Relaxed point defects in FeCdPt4Pd6 (P4/mmm)

Each is one defect in a periodic cell, named by the atoms that it adds and removes. Nearby atoms may have rearranged, and its site needn't be the most stable one. Unless it was free, the lattice is the bulk crystal's, which may come from another functional.

One interstitial H atom (Cd4Fe4HPd24Pt16, net moment 24.1 μB), relaxed in r2SCAN with the lattice free:
49
Lattice="7.9236 0.0015 -0.0007 3.96 -3.96 11.6768 15.8421 -15.8421 23.3521" pbc="T T T"
Pd 1.986 -1.973 3.878
Pd 5.935 -1.976 3.877
Pd 5.932 -3.958 5.835
Pd 9.949 -3.915 5.872
Pd 3.974 -3.961 7.787
Pd 7.916 -3.957 7.776
Pt 7.922 -5.944 9.755
Pt 11.881 -5.944 9.768
Pt 5.944 -3.962 9.769
Pt 9.904 -3.963 9.755
Fe 11.879 -7.92 11.676
Cd 9.897 -5.937 11.664
Cd 13.869 -5.948 11.66
Fe 7.92 -3.961 11.66
Fe 11.887 -3.963 11.66
Pt 9.892 -7.923 13.559
Pt 13.869 -7.919 13.567
Pt 7.921 -5.942 13.57
Pt 11.883 -5.933 13.559
Pd 13.902 -9.943 15.524
Pd 11.844 -7.885 15.529
Pd 17.815 -9.908 15.554
Pd 7.931 -7.919 15.559
H 12.877 -8.918 16.57
Pd 11.834 -9.95 17.548
Pd 15.854 -9.907 17.512
Pd 15.844 -11.884 19.451
Pd 19.802 -11.896 19.462
Pd 13.869 -9.91 19.457
Pd 17.811 -9.906 19.467
Pt 15.846 -13.862 21.44
Pt 19.803 -13.866 21.445
Pt 13.863 -11.882 21.445
Pt 17.821 -11.887 21.44
Cd 17.821 -13.862 23.348
Cd 21.791 -13.868 23.336
Fe 19.806 -11.886 23.336
Pt 17.825 -15.854 25.235
Pt 21.784 -15.844 25.245
Pt 15.838 -13.87 25.244
Pt 19.814 -13.866 25.235
Pd 19.811 -15.851 27.237
Pd 23.761 -15.853 27.235
Pd 19.813 -17.817 29.186
Pd 23.759 -17.815 29.188
Pd 17.827 -15.855 29.189
Pd 21.776 -15.854 29.186
Pd 17.825 -17.812 31.143
Pd 21.784 -17.824 31.133
